Relaxed point defects in MoMgN4Rb4 (I222)

Each is one defect in a periodic cell, named by the atoms that it adds and removes. Nearby atoms may have rearranged, and its site needn't be the most stable one. Unless it was free, the lattice is the bulk crystal's, which may come from another functional.

Mg in place of one N atom (Mg6Mo5N19Rb20, charge -1, atomic moments summing to 0.9 μB), loosely relaxed in r2SCAN:
50
Lattice="-3.3244 5.6696 8.3004 3.3244 5.6696 -8.3004 -9.9731 5.6696 -2.7668" pbc="T T T"
Rb -4.437 9.617 -9.671
Mg -6.848 11.295 -8.07
Rb -2.3 9.519 -7.288
Rb 0.781 7.411 -6.957
N -2.111 6.717 -6.925
N -5.964 10.096 -6.565
N -7.886 12.265 -6.487
Mg -3.272 5.735 -5.459
Mo -6.769 11.282 -5.346
Rb -4.039 9.536 -4.604
Rb -7.224 7.578 -4.325
N -5.53 12.248 -4.274
Rb -0.779 7.428 -4.144
N -2.191 4.605 -3.986
N -7.799 10.404 -4.049
Rb -9.167 13.044 -3.99
Rb 0.786 3.793 -3.941
N -4.196 6.721 -3.857
Mo -3.175 5.609 -2.736
Mg -6.503 11.288 -2.634
Rb -2.693 9.413 -1.783
N -4.252 4.609 -1.565
Rb -4.189 13.112 -1.552
N -2.107 6.567 -1.504
Mg -8.824 7.304 -1.525
Rb -9.38 10.55 -1.373
Rb -0.88 3.582 -1.151
Rb -5.434 7.583 -1.198
N -7.377 12.528 -1.114
N -5.415 10.411 -1.043
Mo -0.323 11.094 -0.254
Mg -3.235 5.61 -0.025
Mo -6.471 11.443 0.115
Rb -9.242 13 1.112
Rb -1.264 7.719 1.226
Rb -10.719 9.303 1.321
N -1.084 10.446 1.347
N -7.652 10.514 1.257
N -2.302 4.563 1.499
N -4.232 6.713 1.512
Rb -4.072 9.68 1.493
Rb -7.425 7.644 1.559
Mo -3.279 5.608 2.704
N -4.373 4.617 3.856
N -2.181 6.554 3.923
Rb -5.655 7.378 4.173
Rb -9.164 9.629 4.221
N -12.309 10.235 4.286
Mg -3.257 5.54 5.415
N -4.64 6.403 6.841

Mg in place of one N atom (Mg6Mo5N19Rb20, charge +2, atomic moments summing to 0.6 μB), loosely relaxed in r2SCAN:
50
Lattice="-3.3244 5.6696 8.3004 3.3244 5.6696 -8.3004 -9.9731 5.6696 -2.7668" pbc="T T T"
Rb -4.232 9.633 -9.604
Mg -6.947 11.045 -8.077
Rb -2.326 9.424 -7.044
N -2.129 6.6 -6.948
Rb 0.682 7.318 -6.913
N -5.737 10.191 -6.668
N -7.842 12.2 -6.642
Mo -6.7 11.268 -5.431
Rb -4.077 9.52 -4.351
N -5.564 12.286 -4.36
Rb -7.172 7.475 -4.322
Rb -0.884 7.348 -4.107
N -7.702 10.331 -4.148
N -4.347 6.681 -3.983
Rb -9.097 13.084 -4.044
N -2.387 4.532 -3.915
Rb 0.694 3.674 -3.828
Mo -3.378 5.639 -2.755
Mg -6.473 11.307 -2.705
N -4.507 4.723 -1.551
Rb -2.55 9.549 -1.586
N -2.303 6.622 -1.538
Rb -4.234 13.26 -1.517
Mg -8.974 7.599 -1.412
Rb -9.452 10.756 -1.33
Rb -1.038 3.818 -1.16
Rb -5.524 7.629 -1.228
N -5.341 10.402 -1.163
N -7.332 12.508 -1.173
Mo -0.069 11.278 -0.231
Mg -3.394 5.63 -0.023
Mo -6.431 11.369 0.031
N -7.621 10.359 1.095
Rb -1.332 7.742 1.187
N -0.948 10.486 1.201
Rb -9.072 13.042 1.163
N -2.342 4.52 1.444
Rb -10.766 9.326 1.354
N -4.29 6.672 1.585
Rb -7.354 7.475 1.591
Rb -4.142 9.603 1.585
Mo -3.255 5.571 2.705
Mg -6.666 11.294 2.787
N -4.275 4.597 3.946
N -2.08 6.528 3.851
Rb -9.125 9.53 4.146
Rb -5.671 7.278 4.248
N -12.16 10.34 4.311
Mg -3.129 5.586 5.39
N -4.381 6.569 6.905

Mg in place of one Rb atom (Mg6Mo5N20Rb19, charge +1), loosely relaxed in r2SCAN:
50
Lattice="-3.3244 5.6696 8.3004 3.3244 5.6696 -8.3004 -9.9731 5.6696 -2.7668" pbc="T T T"
Rb -4.32 9.51 -9.589
Mg -6.546 11.6 -8.288
Rb 0.755 7.403 -7.106
Rb -2.508 9.396 -6.829
N -5.514 10.496 -6.75
N -7.707 12.441 -6.764
Mo -6.692 11.402 -5.57
N -7.814 10.324 -4.538
Rb 0.778 4.044 -4.24
N -2.175 4.736 -4.161
Rb -0.766 7.471 -4.241
N -5.796 12.346 -4.2
Rb -9.004 13.389 -4.184
Rb -7.259 7.644 -4.062
N -4.298 6.665 -4.014
Rb -4.259 9.616 -3.961
Mo -3.199 5.634 -2.856
Mg -7.001 11.198 -2.86
Mo -9.79 5.943 -2.772
N -4.218 4.525 -1.715
N -2.211 6.619 -1.582
Rb -4.594 13.057 -1.569
N -8.893 7.183 -1.472
Rb -2.205 9.567 -1.414
Rb -5.726 6.995 -1.269
N -6.275 9.908 -1.34
N -7.918 12.313 -1.279
Rb -0.535 4.011 -0.822
Mg -8.129 8.907 -0.802
Mg -3.319 5.514 -0.057
Mo -6.955 11.214 -0.113
N -8.011 10.175 1.044
N -5.763 12.122 0.992
Rb -10.858 9.596 1.13
Rb -0.938 7.313 1.238
N -0.735 10.494 1.152
Rb -4.268 9.439 1.282
Rb -9.305 13.249 1.326
N -4.48 6.577 1.453
N -2.447 4.579 1.586
Rb -7.238 7.314 1.915
Mo -3.448 5.668 2.741
Mg -6.692 11.331 2.688
N -2.355 6.765 3.82
Rb -9.186 9.641 4.005
N -4.417 4.734 4.086
N -12.001 10.659 4.374
Rb -5.501 7.682 4.637
Mg -3.165 5.794 5.508
N -4.277 6.754 7.098

Mg in place of one Mo atom (Mg6Mo4N20Rb20, charge -4), loosely relaxed in r2SCAN:
50
Lattice="-3.3244 5.6696 8.3004 3.3244 5.6696 -8.3004 -9.9731 5.6696 -2.7668" pbc="T T T"
Rb -4.338 9.676 -9.902
Mg -6.612 11.325 -8.293
N -2.279 6.721 -7.059
Rb 1.001 7.29 -7.066
Rb -2.616 9.591 -7.109
N -5.53 10.295 -6.563
N -7.606 12.337 -6.565
Mg -3.322 5.735 -5.534
Mo -6.581 11.304 -5.403
Rb -0.728 7.481 -4.276
N -7.659 10.291 -4.205
N -5.524 12.301 -4.167
Rb 0.949 3.899 -4.131
Rb -9.119 13.117 -4.119
N -2.23 4.738 -4.034
N -4.365 6.723 -4.011
Rb -7.647 7.29 -4.005
Rb -4.031 9.594 -3.955
Mo -3.297 5.719 -2.823
Mg -9.969 16.998 -2.768
Mg -6.653 11.326 -2.679
N -4.343 4.683 -1.657
N -2.273 6.723 -1.615
Rb -0.859 3.842 -1.37
Rb -9.113 9.51 -1.397
Rb -4.225 13.156 -1.443
N -8.725 6.723 -1.294
Rb -5.746 7.485 -1.325
Rb -2.306 9.677 -1.169
N -7.699 12.392 -1.152
N -5.626 10.352 -1.112
Mg -3.319 5.655 -0.088
Mo -6.672 11.388 0.053
N -7.736 10.406 1.266
N -2.312 4.62 1.438
N -4.449 6.628 1.4
Rb -0.851 7.444 1.35
Rb -7.573 7.453 1.353
Rb -10.921 9.569 1.365
Rb -4.217 9.506 1.52
N -1.197 10.244 1.512
Rb -9.241 13.151 1.506
Mo -3.39 5.633 2.636
N -4.44 4.625 3.797
N -2.365 6.668 3.797
Rb -9.078 9.509 4.013
N -12.099 10.245 4.021
Rb -5.721 7.455 4.182
Mg -3.36 5.656 5.525
N -4.57 6.725 6.828

Mg in place of one Mo atom (Mg6Mo4N20Rb20, charge -3, atomic moments summing to 0.6 μB), relaxed in r2SCAN:
50
Lattice="-3.3244 5.6696 8.3004 3.3244 5.6696 -8.3004 -9.9731 5.6696 -2.7668" pbc="T T T"
Rb -4.287 9.676 -9.86
Mg -6.618 11.328 -8.287
N -2.273 6.712 -7.061
Rb -2.588 9.583 -7.073
Rb 0.96 7.308 -7.03
N -5.55 10.295 -6.598
N -7.61 12.349 -6.592
Mg -3.322 5.723 -5.535
Mo -6.589 11.308 -5.424
Rb -0.755 7.469 -4.252
N -7.672 10.302 -4.228
N -5.529 12.301 -4.194
Rb 0.93 3.906 -4.123
Rb -9.11 13.126 -4.119
N -2.239 4.723 -4.022
N -4.371 6.712 -4.008
Rb -7.607 7.308 -4.039
Rb -4.06 9.585 -3.992
Mo -3.306 5.709 -2.816
Mg -6.652 11.326 -2.695
N -4.347 4.678 -1.64
N -2.28 6.719 -1.607
Rb -0.873 3.84 -1.363
Rb -9.096 9.509 -1.405
Rb -4.236 13.154 -1.446
N -8.74 6.712 -1.325
Rb -5.733 7.483 -1.322
Rb -2.359 9.675 -1.209
N -7.691 12.388 -1.16
N -5.622 10.348 -1.128
Mg -3.319 5.655 -0.072
Mg 0 11.33 -0.001
Mo -6.662 11.379 0.048
N -7.729 10.391 1.253
N -4.443 6.629 1.427
Rb -7.556 7.446 1.361
Rb -0.86 7.456 1.352
Rb -10.902 9.574 1.354
N -2.299 4.632 1.461
Rb -4.228 9.509 1.518
N -1.191 10.266 1.473
Rb -9.214 13.14 1.483
Mo -3.382 5.637 2.658
N -4.421 4.624 3.831
N -2.361 6.68 3.824
Rb -9.065 9.51 4.014
N -12.105 10.267 4.059
Rb -5.738 7.45 4.173
Mg -3.355 5.659 5.518
N -4.555 6.713 6.857

Mo in place of one N atom (Mg5Mo6N19Rb20, charge +1), loosely relaxed in r2SCAN:
50
Lattice="-3.3244 5.6696 8.3004 3.3244 5.6696 -8.3004 -9.9731 5.6696 -2.7668" pbc="T T T"
Rb -4.062 9.375 -9.475
Mg -6.814 11.215 -8.239
N -2.293 6.662 -7.125
Rb -2.191 9.498 -6.988
Rb 0.683 7.576 -6.716
N -5.844 10.174 -6.662
N -7.653 12.462 -6.731
Mg -3.332 5.769 -5.506
Mo -6.72 11.389 -5.499
Rb -6.938 7.923 -4.574
Rb -4.012 9.672 -4.41
N -7.861 10.54 -4.281
N -5.539 12.286 -4.328
Rb 0.732 3.975 -4.07
N -2.264 4.609 -4.019
Rb -0.778 7.38 -3.97
Rb -9.001 13.258 -3.962
N -4.182 6.76 -3.822
Mg -6.611 11.293 -2.756
Mo -3.182 5.598 -2.72
Mo -8.561 6.596 -2.372
N -4.229 4.574 -1.518
N -2.064 6.507 -1.493
Rb -2.803 9.307 -1.548
Rb -9.274 9.953 -1.542
Rb -0.989 3.478 -1.369
Rb -4.236 12.996 -1.434
Rb -5.503 7.359 -1.216
N -5.678 10.221 -1.176
N -7.667 12.304 -1.243
Mg -3.166 5.553 0.03
Mo -0.587 11.218 -0.011
Mo -6.67 11.297 0.008
Rb -9.274 12.979 0.98
Rb -1.203 7.635 1.222
N -7.768 10.394 1.245
Rb -7.594 7.516 1.342
N -1.486 10.429 1.393
N -4.289 6.603 1.55
Rb -4.336 9.535 1.508
Rb -10.745 9.606 1.464
N -2.128 4.695 1.637
Mo -3.243 5.664 2.799
N -4.242 4.585 3.965
N -2.303 6.741 4.048
Rb -5.836 7.382 4.107
Rb -8.97 9.576 4.214
N -11.81 10.933 4.739
Mg -3.378 5.748 5.529
N -4.854 6.271 6.877

Mo in place of one N atom (Mg5Mo6N19Rb20, charge -1, atomic moments summing to 1.8 μB), loosely relaxed in r2SCAN:
50
Lattice="-3.3244 5.6696 8.3004 3.3244 5.6696 -8.3004 -9.9731 5.6696 -2.7668" pbc="T T T"
Rb -4.233 9.635 -9.781
Mg -6.833 11.196 -8.207
Rb -2.45 9.535 -7.107
N -2.172 6.69 -6.979
Rb 0.739 7.376 -6.881
N -5.746 10.186 -6.638
N -7.859 12.191 -6.584
Mg -3.298 5.676 -5.509
Mo -6.71 11.256 -5.431
Rb -7.306 7.415 -4.388
Rb -4.095 9.544 -4.259
N -5.58 12.309 -4.325
Rb -0.851 7.409 -4.1
N -7.7 10.307 -4.138
N -2.283 4.589 -3.969
N -4.301 6.681 -3.957
Rb -9.097 13.074 -4.015
Rb 0.739 3.782 -3.924
Mo -3.289 5.628 -2.762
Mg -6.522 11.322 -2.703
Mo -8.86 7.245 -1.731
N -4.383 4.664 -1.572
N -2.222 6.604 -1.547
Rb -2.532 9.537 -1.458
Rb -4.165 13.167 -1.48
Rb -5.507 7.627 -1.281
Rb -9.346 10.361 -1.326
Rb -0.938 3.643 -1.17
N -7.468 12.456 -1.16
N -5.41 10.424 -1.14
Mo -0.2 11.326 -0.136
Mg -3.31 5.624 -0.03
Mo -6.491 11.395 0.049
N -7.622 10.386 1.18
Rb -9.112 13.068 1.169
Rb -1.132 7.649 1.268
N -1.217 10.375 1.255
Rb -7.481 7.448 1.44
Rb -10.885 9.303 1.375
N -2.302 4.585 1.486
N -4.307 6.675 1.518
Rb -4.134 9.593 1.534
Mo -3.297 5.608 2.709
N -4.362 4.595 3.871
N -2.206 6.573 3.908
Rb -5.749 7.344 4.148
Rb -9.073 9.551 4.071
N -12.261 10.318 4.29
Mg -3.313 5.587 5.462
N -4.616 6.537 6.84

Mo in place of one N atom (Mg5Mo6N19Rb20, charge -3), loosely relaxed in r2SCAN:
50
Lattice="-3.3244 5.6696 8.3004 3.3244 5.6696 -8.3004 -9.9731 5.6696 -2.7668" pbc="T T T"
Mg -6.819 11.361 -8.222
Rb -2.505 9.639 -7.196
N -2.197 6.761 -7
Rb 0.802 7.399 -6.92
N -5.732 10.258 -6.618
N -7.92 12.197 -6.5
Mg -3.205 5.705 -5.488
Mo -6.715 11.301 -5.4
Rb -7.426 7.384 -4.253
N -5.618 12.39 -4.265
Rb -4.107 9.608 -4.202
Rb -0.814 7.541 -4.139
N -7.67 10.308 -4.109
Rb 0.816 3.836 -3.965
N -2.107 4.654 -4.009
Rb -9.146 13.011 -3.989
N -4.164 6.701 -3.92
Mo -3.124 5.633 -2.758
Mg -6.571 11.341 -2.669
Mo -8.796 7.174 -1.781
N -4.187 4.615 -1.601
N -2.089 6.609 -1.523
Rb -4.15 13.114 -1.459
Rb -7.718 15.195 -1.536
Rb -2.453 9.513 -1.395
Rb -5.421 7.595 -1.323
Rb -9.325 10.105 -1.271
Rb -0.831 3.576 -1.173
N -5.441 10.437 -1.115
N -7.583 12.382 -1.102
Mo -0.152 11.352 -0.1
Mg -3.201 5.625 -0.032
Mo -6.526 11.389 0.083
Rb -7.489 7.436 1.325
N -7.583 10.382 1.283
N -1.202 10.353 1.293
N -4.262 6.722 1.448
Rb -0.981 7.619 1.406
Rb -9.074 13.086 1.369
N -2.29 4.597 1.528
Rb -10.9 9.309 1.468
Rb -4.094 9.62 1.505
Mo -3.321 5.651 2.694
N -4.47 4.678 3.807
N -2.263 6.603 3.924
Rb -5.782 7.448 4.12
Rb -9.096 9.7 4.152
N -12.383 10.217 4.181
Mg -3.408 5.595 5.458
N -4.656 6.545 6.836

Mo in place of one N atom (Mg5Mo6N19Rb20, charge +2, atomic moments summing to 0.8 μB), loosely relaxed in r2SCAN:
50
Lattice="-3.3244 5.6696 8.3004 3.3244 5.6696 -8.3004 -9.9731 5.6696 -2.7668" pbc="T T T"
Rb -4.104 9.344 -9.475
Mg -6.871 11.197 -8.193
N -2.27 6.652 -7.121
Rb -2.176 9.471 -7.029
Rb 0.68 7.589 -6.712
N -5.843 10.172 -6.687
N -7.669 12.447 -6.716
Mg -3.341 5.782 -5.503
Mo -6.713 11.377 -5.491
Rb -6.796 7.951 -4.576
Rb -3.955 9.716 -4.465
N -7.842 10.517 -4.277
N -5.528 12.27 -4.335
Rb 0.721 3.938 -4.039
N -2.291 4.618 -4.002
Rb -0.806 7.369 -3.981
Rb -9.022 13.2 -3.976
N -4.184 6.79 -3.821
Mg -6.593 11.282 -2.751
Mo -3.217 5.614 -2.716
Mo -8.467 6.539 -2.409
Rb -2.802 9.318 -1.59
N -4.282 4.591 -1.518
N -2.102 6.518 -1.482
Rb -9.25 9.936 -1.506
Rb -4.231 13.003 -1.441
Rb -1.011 3.579 -1.336
Rb -5.472 7.395 -1.162
N -5.665 10.22 -1.168
N -7.647 12.313 -1.248
Mg -3.209 5.554 0.032
Mo -0.567 11.205 0.016
Mo -6.657 11.303 0.016
Rb -9.331 12.938 0.94
Rb -1.249 7.619 1.189
N -7.769 10.405 1.243
Rb -7.61 7.543 1.361
N -1.479 10.43 1.38
Rb -4.338 9.543 1.53
Rb -10.768 9.596 1.468
N -2.149 4.697 1.628
N -4.316 6.596 1.56
Mo -3.262 5.658 2.801
N -4.25 4.586 3.991
N -2.316 6.74 4.036
Rb -5.821 7.41 4.107
Rb -8.958 9.544 4.201
N -11.818 10.924 4.666
Mg -3.366 5.748 5.511
N -4.767 6.321 6.934

Mo in place of one N atom (Mg5Mo6N19Rb20, charge -2, atomic moments summing to 1 μB), loosely relaxed in r2SCAN:
50
Lattice="-3.3244 5.6696 8.3004 3.3244 5.6696 -8.3004 -9.9731 5.6696 -2.7668" pbc="T T T"
Rb -4.288 9.572 -9.839
Mg -6.806 11.241 -8.202
Rb -2.488 9.613 -7.152
N -2.187 6.748 -6.995
Rb 0.784 7.393 -6.895
N -5.703 10.226 -6.604
N -7.846 12.204 -6.558
Mg -3.232 5.713 -5.49
Mo -6.689 11.287 -5.41
Rb -7.396 7.407 -4.321
N -5.59 12.358 -4.277
Rb -4.083 9.593 -4.205
Rb -0.823 7.508 -4.122
N -7.679 10.321 -4.132
N -2.166 4.64 -3.994
Rb -9.123 13.023 -4.007
Rb 0.777 3.84 -3.944
N -4.205 6.706 -3.922
Mo -3.177 5.637 -2.754
Mg -6.551 11.335 -2.675
Mo -8.77 7.117 -1.708
N -4.255 4.637 -1.588
N -2.123 6.605 -1.527
Rb -4.147 13.13 -1.457
Rb -2.482 9.509 -1.399
Rb -5.459 7.601 -1.301
Rb -9.337 10.244 -1.299
Rb -0.865 3.592 -1.161
N -5.435 10.432 -1.115
N -7.538 12.423 -1.124
Mo -0.162 11.328 -0.111
Mg -3.234 5.631 -0.028
Mo -6.514 11.404 0.074
N -7.603 10.404 1.254
N -1.195 10.353 1.287
Rb -9.078 13.091 1.303
Rb -7.507 7.484 1.41
Rb -1.022 7.627 1.357
Rb -10.913 9.334 1.429
N -2.295 4.609 1.526
N -4.288 6.713 1.467
Rb -4.112 9.613 1.521
Mo -3.322 5.652 2.7
N -4.439 4.66 3.83
N -2.264 6.612 3.927
Rb -5.758 7.423 4.146
Rb -9.06 9.642 4.104
N -12.353 10.236 4.207
Mg -3.388 5.592 5.461
N -4.639 6.537 6.864

Mo in place of one Mg atom (Mg4Mo6N20Rb20, charge +4), loosely relaxed in r2SCAN:
50
Lattice="-3.3244 5.6696 8.3004 3.3244 5.6696 -8.3004 -9.9731 5.6696 -2.7668" pbc="T T T"
Rb -4.055 9.43 -9.729
Mo -6.643 11.35 -8.303
N -2.317 6.721 -7.137
Rb 0.713 7.557 -6.952
Rb -2.378 9.607 -6.997
N -5.659 10.412 -7.004
N -7.606 12.281 -6.98
Mg -3.331 5.712 -5.547
Mo -6.631 11.329 -5.505
N -7.66 10.356 -4.41
N -5.61 12.288 -4.397
Rb -7.409 7.432 -4.189
Rb -0.927 7.465 -4.209
Rb -4.071 9.489 -4.179
Rb 0.742 3.768 -4.111
Rb -9.21 13.096 -4.119
N -2.285 4.678 -3.983
N -4.391 6.685 -3.968
Mo -3.319 5.682 -2.771
Mg -6.636 11.296 -2.728
N -4.349 4.674 -1.56
N -2.253 6.688 -1.572
Rb -4.246 13.13 -1.454
Rb -2.573 9.492 -1.358
Rb -9.118 9.589 -1.381
Rb -0.972 3.908 -1.293
N -9.004 6.607 -1.329
Rb -5.715 7.461 -1.332
N -7.727 12.299 -1.269
N -5.588 10.332 -1.215
Mg -3.31 5.711 0.006
Mo -6.659 11.342 -0.015
Mo -0.009 11.329 -0.037
N -7.704 10.357 1.196
Rb -0.895 7.422 1.401
Rb -7.351 7.559 1.413
Rb -10.825 9.591 1.377
Rb -9.072 13.091 1.361
Rb -4.266 9.604 1.458
N -0.976 10.409 1.464
N -2.263 4.688 1.566
N -4.328 6.718 1.594
Mo -3.309 5.674 2.776
N -4.38 4.664 3.976
N -2.244 6.634 4.029
Rb -8.996 9.58 4.055
Rb -5.72 7.466 4.214
N -12.277 10.354 4.402
Mg -3.332 5.628 5.489
N -4.357 6.617 7.158

Mo in place of one Mg atom (Mg4Mo6N20Rb20, charge +2, atomic moments summing to 1.7 μB), loosely relaxed in r2SCAN:
50
Lattice="-3.3244 5.6696 8.3004 3.3244 5.6696 -8.3004 -9.9731 5.6696 -2.7668" pbc="T T T"
Rb -4.103 9.473 -9.702
Mo -6.644 11.344 -8.299
N -2.321 6.714 -7.125
Rb -2.382 9.607 -7.003
N -5.623 10.364 -7.016
N -7.655 12.321 -7.003
Rb 0.78 7.534 -6.928
Mg -3.35 5.703 -5.541
Mo -6.639 11.331 -5.495
N -7.705 10.36 -4.385
N -5.58 12.29 -4.373
Rb -0.916 7.444 -4.212
Rb -4.088 9.51 -4.187
Rb -9.168 13.125 -4.161
Rb 0.787 3.808 -4.138
Rb -7.451 7.458 -4.146
N -2.293 4.667 -3.992
N -4.395 6.677 -3.962
Mo -3.32 5.674 -2.771
Mg -6.647 11.308 -2.741
N -4.345 4.665 -1.55
N -2.247 6.677 -1.58
Rb -9.122 9.571 -1.402
Rb -4.218 13.111 -1.431
Rb -0.939 3.884 -1.338
N -8.962 6.645 -1.303
Rb -5.728 7.442 -1.33
Rb -2.553 9.51 -1.347
N -7.729 12.317 -1.254
N -5.608 10.331 -1.204
Mg -3.291 5.703 0
Mo -6.676 11.347 -0.011
N -7.723 10.359 1.2
Rb -0.868 7.449 1.371
Rb -7.42 7.532 1.386
Rb -10.819 9.572 1.399
Rb -9.098 13.116 1.39
Rb -4.261 9.604 1.463
N -1.013 10.369 1.478
N -2.241 4.691 1.56
N -4.323 6.712 1.583
Mo -3.292 5.678 2.771
N -4.359 4.661 3.964
N -2.241 6.65 4.015
Rb -9.026 9.553 4.1
Rb -5.748 7.445 4.192
N -12.232 10.357 4.376
Mg -3.321 5.637 5.501
N -4.387 6.621 7.133
Mo -3.325 5.659 8.25

Mo in place of one Mg atom (Mg4Mo6N20Rb20, charge +3, atomic moments summing to 0.9 μB), loosely relaxed in r2SCAN:
50
Lattice="-3.3244 5.6696 8.3004 3.3244 5.6696 -8.3004 -9.9731 5.6696 -2.7668" pbc="T T T"
Rb -4.074 9.444 -9.722
Mo -6.644 11.344 -8.3
N -2.32 6.721 -7.135
Rb -2.372 9.61 -7.004
N -5.664 10.39 -6.989
N -7.612 12.293 -6.975
Rb 0.748 7.555 -6.939
Mg -3.34 5.714 -5.544
Mo -6.637 11.329 -5.502
N -7.676 10.348 -4.398
N -5.601 12.293 -4.387
Rb -7.425 7.437 -4.184
Rb -0.923 7.452 -4.201
Rb -4.067 9.499 -4.18
Rb 0.758 3.78 -4.119
Rb -9.193 13.104 -4.122
N -2.29 4.675 -3.99
N -4.393 6.684 -3.967
Mo -3.319 5.681 -2.771
Mg -6.638 11.298 -2.735
N -4.346 4.672 -1.553
N -2.249 6.685 -1.574
Rb -2.574 9.498 -1.351
Rb -9.124 9.592 -1.4
Rb -4.227 13.12 -1.441
Rb -0.97 3.899 -1.321
N -9.004 6.62 -1.332
Rb -5.721 7.449 -1.34
N -7.729 12.306 -1.266
N -5.596 10.331 -1.209
Mg -3.301 5.712 0.002
Mo -6.668 11.345 -0.015
N -7.713 10.359 1.198
Rb -0.89 7.429 1.393
Rb -7.389 7.554 1.397
Rb -10.817 9.594 1.396
Rb -9.075 13.097 1.37
Rb -4.273 9.608 1.467
N -0.972 10.392 1.451
N -2.251 4.691 1.563
N -4.324 6.719 1.592
Mo -3.3 5.676 2.775
N -4.37 4.661 3.968
N -2.241 6.64 4.026
Rb -8.997 9.57 4.082
Rb -5.739 7.454 4.203
N -12.262 10.346 4.388
Mg -3.33 5.628 5.494
N -4.366 6.622 7.146
Mo -3.327 5.658 8.258

Mo in place of one Mg atom (Mg4Mo6N20Rb20, charge +1, atomic moments summing to 0.8 μB), loosely relaxed in r2SCAN:
50
Lattice="-3.3244 5.6696 8.3004 3.3244 5.6696 -8.3004 -9.9731 5.6696 -2.7668" pbc="T T T"
Rb -4.152 9.492 -9.69
Mo -6.644 11.345 -8.304
N -2.32 6.707 -7.11
Rb -2.39 9.604 -7.015
N -5.617 10.348 -7.004
N -7.659 12.339 -6.995
Rb 0.828 7.52 -6.914
Mg -3.362 5.696 -5.538
Mo -6.637 11.335 -5.494
N -7.725 10.369 -4.373
N -5.555 12.289 -4.358
Rb 0.836 3.826 -4.154
Rb -0.912 7.44 -4.226
Rb -4.089 9.522 -4.198
Rb -9.161 13.141 -4.193
Rb -7.457 7.474 -4.115
N -2.295 4.661 -3.997
N -4.393 6.672 -3.956
Mo -3.32 5.665 -2.771
Mg -6.65 11.315 -2.75
N -2.248 6.672 -1.585
N -4.344 4.66 -1.546
Rb -0.912 3.863 -1.366
Rb -9.126 9.561 -1.413
Rb -4.204 13.1 -1.417
N -8.951 6.669 -1.312
Rb -5.731 7.439 -1.317
Rb -2.552 9.521 -1.33
N -5.618 10.33 -1.194
N -7.726 12.324 -1.24
Mg -3.28 5.695 -0.003
Mo -6.681 11.348 -0.004
N -7.735 10.361 1.206
Rb -7.467 7.52 1.372
Rb -0.846 7.463 1.352
Rb -10.816 9.562 1.41
Rb -9.118 13.132 1.411
Rb -4.258 9.601 1.479
N -1.024 10.349 1.465
N -2.23 4.693 1.554
N -4.324 6.705 1.568
Mo -3.286 5.679 2.764
N -4.348 4.659 3.953
N -2.244 6.657 4
Rb -9.052 9.534 4.125
Rb -5.761 7.431 4.179
N -12.213 10.367 4.364
Mg -3.318 5.644 5.511
N -4.411 6.619 7.119
Mo -3.326 5.664 8.253
